Relaxed crystal structures

Ca5VP4 (R-3m), relaxed in r2SCAN:
{"group": "R-3m", "cell": {"a": 4.858, "c": 42.517}, "sites": [["Ca", "3a", 0, 0, 0], ["Ca", "6c", 0, 0, 0.2284], ["Ca", "6c", 0, 0, 0.3787], ["V", "3b", 0, 0, 0.5], ["P", "6c", 0, 0, 0.3], ["P", "6c", 0, 0, 0.4457]]}

Ca5VP4 (P1), relaxed in r2SCAN:
{"group": "P1", "cell": {"a": 7.009, "b": 8.301, "c": 8.684, "alpha": 104.89, "beta": 90.38, "gamma": 90.53}, "sites": [["Ca", "1a", 0, 0, 0], ["Ca", "1a", 0.0123, 0.0315, 0.4239], ["Ca", "1a", 0.1674, 0.2148, 0.7728], ["Ca", "1a", 0.2008, 0.6038, 0.3716], ["Ca", "1a", 0.217, 0.6204, 0.8636], ["Ca", "1a", 0.5054, 0.0002, 0.4961], ["Ca", "1a", 0.5181, 0.9799, 0.9135], ["Ca", "1a", 0.6457, 0.7821, 0.1615], ["Ca", "1a", 0.696, 0.41, 0.5666], ["Ca", "1a", 0.7333, 0.3849, 0.0582], ["V", "1a", 0.3695, 0.1992, 0.2443], ["V", "1a", 0.8705, 0.8157, 0.6577], ["P", "1a", 0.2232, 0.8709, 0.6797], ["P", "1a", 0.2719, 0.8838, 0.1805], ["P", "1a", 0.283, 0.3302, 0.5237], ["P", "1a", 0.3047, 0.371, 0.0666], ["P", "1a", 0.7188, 0.1337, 0.2412], ["P", "1a", 0.7801, 0.1289, 0.7443], ["P", "1a", 0.7853, 0.6629, 0.397], ["P", "1a", 0.7885, 0.6678, 0.863]]}

Ca5VP4 (P21/m), relaxed in r2SCAN:
{"group": "P2_1/m", "cell": {"a": 10.746, "b": 4.136, "c": 10.814, "beta": 86.67}, "sites": [["P", "2e", 0.3056, 0.25, 0.029], ["P", "2e", 0.1882, 0.25, 0.4545], ["P", "2e", 0.5459, 0.25, 0.3112], ["P", "2e", 1.0048, 0.25, 0.8031], ["Ca", "2e", 0.8626, 0.25, 0.0389], ["Ca", "2e", 0.626, 0.25, 0.5658], ["Ca", "2e", 0.5406, 0.25, 0.8732], ["Ca", "2e", 0.9365, 0.25, 0.399], ["Ca", "2e", 0.2837, 0.25, 0.7124], ["V", "2e", 0.1514, 0.25, 0.2121]]}

Ca5VP4 (P-1), relaxed in r2SCAN:
{"group": "P-1", "cell": {"a": 4.487, "b": 7.998, "c": 28.256, "alpha": 84.8, "beta": 86.02, "gamma": 89.97}, "sites": [["Ca", "2i", 0.0657, 0.1495, 0.3938], ["Ca", "2i", 0.114, 0.4969, 0.2986], ["Ca", "2i", 0.1575, 0.8505, 0.2204], ["Ca", "2i", 0.1926, 0.2114, 0.1298], ["Ca", "2i", 0.2325, 0.5733, 0.0398], ["Ca", "2i", 0.2674, 0.9264, 0.9604], ["Ca", "2i", 0.3061, 0.2873, 0.8701], ["Ca", "2i", 0.3497, 0.6495, 0.7803], ["Ca", "2i", 0.3758, 0.0001, 0.7001], ["Ca", "2i", 0.4111, 0.3527, 0.6103], ["V", "2i", 0.2355, 0.88, 0.4948], ["V", "2i", 0.2524, 0.3743, 0.4945], ["P", "2i", 0.1144, 0.8158, 0.33], ["P", "2i", 0.164, 0.5307, 0.1896], ["P", "2i", 0.2197, 0.8937, 0.0698], ["P", "2i", 0.2346, 0.6137, 0.5405], ["P", "2i", 0.2575, 0.1111, 0.5427], ["P", "2i", 0.2806, 0.6066, 0.9301], ["P", "2i", 0.3301, 0.9696, 0.81], ["P", "2i", 0.403, 0.6816, 0.6693]]}

Ca5VP4 (P3m1), relaxed in r2SCAN:
{"group": "P3m1", "cell": {"a": 9.003, "c": 7.689}, "sites": [["V", "1a", 0, 0, 0.146], ["V", "1a", 0, 0, 0.7959], ["P", "3d", 0.1562, 0.8438, 0.2304], ["P", "3d", 0.8442, 0.1558, 0.7327], ["P", "1c", "2/3", "1/3", 0.1541], ["P", "1b", "1/3", "2/3", 0.8045], ["Ca", "3d", 0.4785, 0.5215, 0.0277], ["Ca", "3d", 0.1851, 0.8149, 0.6103], ["Ca", "3d", 0.8201, 0.1799, 0.3495], ["Ca", "1c", "2/3", "1/3", 0.7741]]}

CaV2P2 (I4/mmm), relaxed in r2SCAN:
{"group": "I4/mmm", "cell": {"a": 3.739, "c": 12.145}, "sites": [["Ca", "2a", 0, 0, 0], ["V", "4d", 0, 0.5, 0.25], ["P", "4e", 0, 0, 0.3723]]}

Ca5VP4 (Cm), relaxed in r2SCAN:
{"group": "Cm", "cell": {"a": 7.976, "b": 14.224, "c": 35.126, "beta": 92.11}, "sites": [["V", "4b", 0.2492, 0.1254, -0.0036], ["V", "4b", 0.25, 0.3726, 0], ["V", "2a", -0.0069, 0, 0.0032], ["V", "2a", 0.0026, 0.5, 0.0038], ["V", "4b", 0.005, 0.2478, 0.0043], ["P", "2a", 0.2536, 0, 0.0392], ["P", "2a", 0.2495, 0.5, 0.0447], ["P", "4b", 0.2637, 0.2444, 0.0431], ["P", "4b", 0.9885, 0.1252, 0.9571], ["P", "4b", 0.9977, 0.3735, 0.9586], ["Ca", "2a", 0.1536, 0, 0.8975], ["Ca", "2a", 0.224, 0.5, 0.9236], ["Ca", "4b", 0.2388, 0.2471, 0.9205], ["Ca", "2a", 0.0241, 0, 0.1008], ["Ca", "4b", 0.0383, 0.3569, 0.0886], ["P", "2a", 0.3703, 0, 0.142], ["P", "4b", 0.3749, 0.3397, 0.1435], ["Ca", "2a", 0.7074, 0, 0.168], ["Ca", "4b", 0.7165, 0.3269, 0.1642], ["Ca", "2a", 0.3796, 0, 0.2291], ["Ca", "4b", 0.3884, 0.3354, 0.2294], ["P", "2a", 0.7219, 0, 0.2524], ["P", "4b", 0.7279, 0.3319, 0.2508], ["Ca", "2a", 0.0619, 0, 0.2982], ["Ca", "4b", 0.0621, 0.3334, 0.2969], ["P", "2a", 0.3967, 0, 0.3435], ["P", "4b", 0.3991, 0.3336, 0.3434], ["Ca", "2a", 0.7375, 0, 0.365], ["Ca", "4b", 0.7393, 0.3328, 0.3654], ["Ca", "2a", 0.4101, 0, 0.4293], ["Ca", "4b", 0.4103, 0.3335, 0.4292], ["P", "2a", 0.7506, 0, 0.451], ["P", "4b", 0.7506, 0.3332, 0.4512], ["Ca", "2a", 0.0869, 0, 0.4971], ["Ca", "4b", 0.0869, 0.3333, 0.4973], ["P", "2a", 0.4242, 0, 0.5432], ["P", "4b", 0.4226, 0.3329, 0.5433], ["Ca", "2a", 0.7651, 0, 0.5652], ["Ca", "4b", 0.7627, 0.334, 0.5652], ["Ca", "2a", 0.4385, 0, 0.6289], ["Ca", "4b", 0.4333, 0.3322, 0.6292], ["P", "2a", 0.7778, 0, 0.6512], ["P", "4b", 0.7743, 0.3348, 0.6509], ["Ca", "2a", 0.115, 0, 0.6951], ["Ca", "4b", 0.1099, 0.3329, 0.6981], ["P", "2a", 0.4541, 0, 0.7433], ["P", "4b", 0.4441, 0.3292, 0.7433], ["Ca", "2a", 0.7994, 0, 0.7642], ["Ca", "4b", 0.782, 0.3382, 0.7654], ["Ca", "2a", 0.4813, 0, 0.829], ["Ca", "4b", 0.4504, 0.3246, 0.8296], ["P", "2a", 0.8236, 0, 0.849], ["P", "4b", 0.7904, 0.3437, 0.8503]]}

Ca3P2 (Pnma), relaxed in r2SCAN:
{"group": "Pnma", "cell": {"a": 7.5, "b": 4.202, "c": 15.959}, "sites": [["P", "4c", 0.7664, 0.25, 0.5454], ["P", "4c", 0.1584, 0.25, 0.1989], ["Ca", "4c", 0.0198, 0.25, 0.3947], ["Ca", "4c", 0.141, 0.25, 0.7823], ["Ca", "4c", 0.3661, 0.25, 0.5633]]}

Ca5VP4 (C2/m), relaxed in r2SCAN:
{"group": "C2/m", "cell": {"a": 121.158, "b": 4.162, "c": 7.569, "beta": 89.56}, "sites": [["P", "2a", 0, 0, 0], ["P", "2c", 0, 0, 0.5], ["V", "4i", 0.0119, 0, 0.2485], ["V", "4i", 0.0114, 0, 0.7486], ["V", "4i", 0.5105, 0, 0.0011], ["V", "4i", 0.5105, 0, 0.4967], ["P", "4i", 0.5226, 0, 0.2518], ["P", "4i", 0.5217, 0, 0.744], ["Ca", "4i", 0.54, 0, 0.988], ["Ca", "4i", 0.0407, 0, 0.4395], ["P", "4i", 0.0488, 0, 0.7946], ["P", "4i", 0.5558, 0, 0.2842], ["Ca", "4i", 0.5619, 0, 0.6539], ["Ca", "4i", 0.0651, 0, 0.0708], ["P", "4i", 0.0798, 0, 0.6656], ["Ca", "4i", 0.5811, 0, 0.3778], ["Ca", "4i", 0.5897, 0, 0.873], ["P", "4i", 0.0915, 0, 0.1716], ["Ca", "4i", 0.1044, 0, 0.5391], ["Ca", "4i", 0.6097, 0, 0.148], ["P", "4i", 0.6126, 0, 0.7521], ["P", "4i", 0.124, 0, 0.2803], ["Ca", "4i", 0.1268, 0, 0.883], ["Ca", "4i", 0.632, 0, 0.4951], ["P", "4i", 0.6446, 0, 0.8565], ["Ca", "4i", 0.1469, 0, 0.1555], ["Ca", "4i", 0.1555, 0, 0.6543], ["P", "4i", 0.6578, 0, 0.3545], ["Ca", "4i", 0.6703, 0, 0.9904], ["Ca", "4i", 0.1757, 0, 0.3766], ["P", "4i", 0.1782, 0, 0.7748], ["P", "4i", 0.69, 0, 0.2416], ["Ca", "4i", 0.6926, 0, 0.6398], ["Ca", "4i", 0.1979, 0, 0.0257], ["P", "4i", 0.2104, 0, 0.6622], ["Ca", "4i", 0.7127, 0, 0.3624], ["Ca", "4i", 0.7214, 0, 0.8614], ["P", "4i", 0.2237, 0, 0.1606], ["Ca", "4i", 0.2362, 0, 0.521], ["Ca", "4i", 0.7416, 0, 0.1337], ["P", "4i", 0.7441, 0, 0.7348]]}

Ca5VP4 (P21/m), relaxed in r2SCAN:
{"group": "P2_1/m", "cell": {"a": 7.441, "b": 4.143, "c": 29.786, "beta": 90.84}, "sites": [["Ca", "2e", 0.0061, 0.25, 0.1782], ["Ca", "2e", 0.0335, 0.25, 0.7125], ["Ca", "2e", 0.1324, 0.25, 0.9153], ["Ca", "2e", 0.1329, 0.25, 0.3827], ["Ca", "2e", 0.3534, 0.25, 0.2648], ["Ca", "2e", 0.3926, 0.25, 0.8047], ["Ca", "2e", 0.5225, 0.25, 0.5566], ["Ca", "2e", 0.63, 0.25, 0.3477], ["Ca", "2e", 0.619, 0.25, 0.9071], ["Ca", "2e", 0.8646, 0.25, 0.4655], ["V", "2e", 0.361, 0.25, -0.0008], ["V", "2e", 0.8863, 0.25, 0.9965], ["P", "2e", 0.1227, 0.25, 0.0537], ["P", "2e", 0.1655, 0.25, 0.6075], ["P", "2e", 0.2635, 0.25, 0.4756], ["P", "2e", 0.6288, 0.25, 0.0427], ["P", "2e", 0.6552, 0.25, 0.127], ["P", "2e", 0.6692, 0.25, 0.6628], ["P", "2e", 0.75, 0.25, 0.2543], ["P", "2e", 0.7761, 0.25, 0.796]]}

Ca5VP4 (Pmc21), relaxed in r2SCAN:
{"group": "Pmc2_1", "cell": {"a": 4.132, "b": 59.878, "c": 7.449}, "sites": [["Ca", "2a", 0, 0.0002, 0.125], ["P", "2b", 0.5, 0.0257, 0.875], ["P", "2b", 0.5, 0.0252, 0.372], ["V", "2a", 0, 0.0475, 0.3629], ["V", "2a", 0, 0.0469, 0.8889], ["V", "2b", 0.5, 0.0495, 0.6203], ["V", "2b", 0.5, 0.0506, 0.1273], ["P", "2a", 0, 0.0753, 0.1246], ["P", "2a", 0, 0.0697, 0.6276], ["Ca", "2b", 0.5, 0.0907, 0.8623], ["Ca", "2b", 0.5, 0.0952, 0.3784], ["P", "2a", 0, 0.1126, 0.6522], ["Ca", "2a", 0, 0.1381, 0.9978], ["Ca", "2b", 0.5, 0.1464, 0.5983], ["P", "2b", 0.5, 0.1512, 0.2143], ["P", "2a", 0, 0.1762, 0.7374], ["Ca", "2a", 0, 0.1813, 0.3413], ["Ca", "2b", 0.5, 0.1924, 0.9528], ["P", "2b", 0.5, 0.2174, 0.3129], ["Ca", "2a", 0, 0.2225, 0.6118], ["Ca", "2a", 0, 0.24, 0.112], ["P", "2b", 0.5, 0.245, 0.813], ["Ca", "2b", 0.5, 0.2703, 0.4536], ["Ca", "2a", 0, 0.2813, 0.8397], ["P", "2a", 0, 0.2863, 0.2376], ["P", "2b", 0.5, 0.3106, 0.7078], ["Ca", "2b", 0.5, 0.3156, 0.1058], ["Ca", "2a", 0, 0.3267, 0.4918], ["P", "2a", 0, 0.3518, 0.1323], ["Ca", "2b", 0.5, 0.3568, 0.8335], ["Ca", "2b", 0.5, 0.3744, 0.3334], ["P", "2a", 0, 0.3794, 0.6322], ["Ca", "2a", 0, 0.4046, 0.9916], ["Ca", "2b", 0.5, 0.4156, 0.6057], ["P", "2b", 0.5, 0.4207, 0.2077], ["P", "2a", 0, 0.445, 0.7375], ["Ca", "2a", 0, 0.45, 0.3395], ["Ca", "2b", 0.5, 0.461, 0.9535], ["P", "2b", 0.5, 0.4862, 0.3129], ["Ca", "2a", 0, 0.4912, 0.6118]]}

Ca5VP4 (P21/m), relaxed in r2SCAN:
{"group": "P2_1/m", "cell": {"a": 7.35, "b": 4.042, "c": 15.579, "beta": 88.74}, "sites": [["P", "2e", 0.719, 0.25, 0.5313], ["P", "2e", 0.264, 0.25, 0.952], ["P", "2e", 0.1555, 0.25, 0.2074], ["P", "2e", 0.6533, 0.25, 0.3215], ["Ca", "2e", 0.0193, 0.25, 0.4033], ["Ca", "2e", 0.5128, 0.25, 0.1063], ["Ca", "2e", 0.1452, 0.25, 0.7687], ["Ca", "2e", 0.6308, 0.25, 0.71], ["Ca", "2e", 0.8728, 0.25, 0.9314], ["V", "2e", 0.3767, 0.25, 0.5579]]}

Ca5VP4 (Pmc21), relaxed in r2SCAN:
{"group": "Pmc2_1", "cell": {"a": 4.118, "b": 15.428, "c": 7.52}, "sites": [["V", "2b", 0.5, 0.027, 0.37], ["P", "2a", 0, 0.0368, 0.7496], ["Ca", "2a", 0, 0.1342, 0.0927], ["Ca", "2b", 0.5, 0.1711, 0.7048], ["P", "2b", 0.5, 0.1906, 0.325], ["P", "2a", 0, 0.2873, 0.8421], ["Ca", "2a", 0, 0.3063, 0.4482], ["Ca", "2b", 0.5, 0.3489, 1.0574], ["P", "2b", 0.5, 0.4466, 0.4169], ["Ca", "2a", 0, 0.4662, 0.7169]]}

Ca5VP4 (C2/m), relaxed in r2SCAN:
{"group": "C2/m", "cell": {"a": 30.334, "b": 4.113, "c": 19.339, "beta": 124.74}, "sites": [["Ca", "4i", 0.0321, 0, 0.2234], ["Ca", "4i", 0.1106, 0, 0.9849], ["Ca", "4i", 0.113, 0, 0.6817], ["Ca", "4i", 0.177, 0, 0.3208], ["Ca", "4i", 0.2065, 0, 0.9102], ["Ca", "4i", 0.2821, 0, 0.8323], ["Ca", "4i", 0.3173, 0, 0.3785], ["Ca", "4i", 0.4167, 0, 0.1803], ["Ca", "4i", 0.4321, 0, 0.9107], ["Ca", "4i", 0.4615, 0, 0.5935], ["V", "4i", 0.1466, 0, 0.4556], ["V", "4i", 0.283, 0, 0.5116], ["P", "4i", 0.0307, 0, 0.7072], ["P", "4i", 0.1042, 0, 0.5264], ["P", "4i", 0.1446, 0, 0.1561], ["P", "4i", 0.2374, 0, 0.5799], ["P", "4i", 0.3103, 0, 0.2229], ["P", "4i", 0.3214, 0, 0.0148], ["P", "4i", 0.3772, 0, 0.6339], ["P", "4i", 0.4763, 0, 0.0975]]}
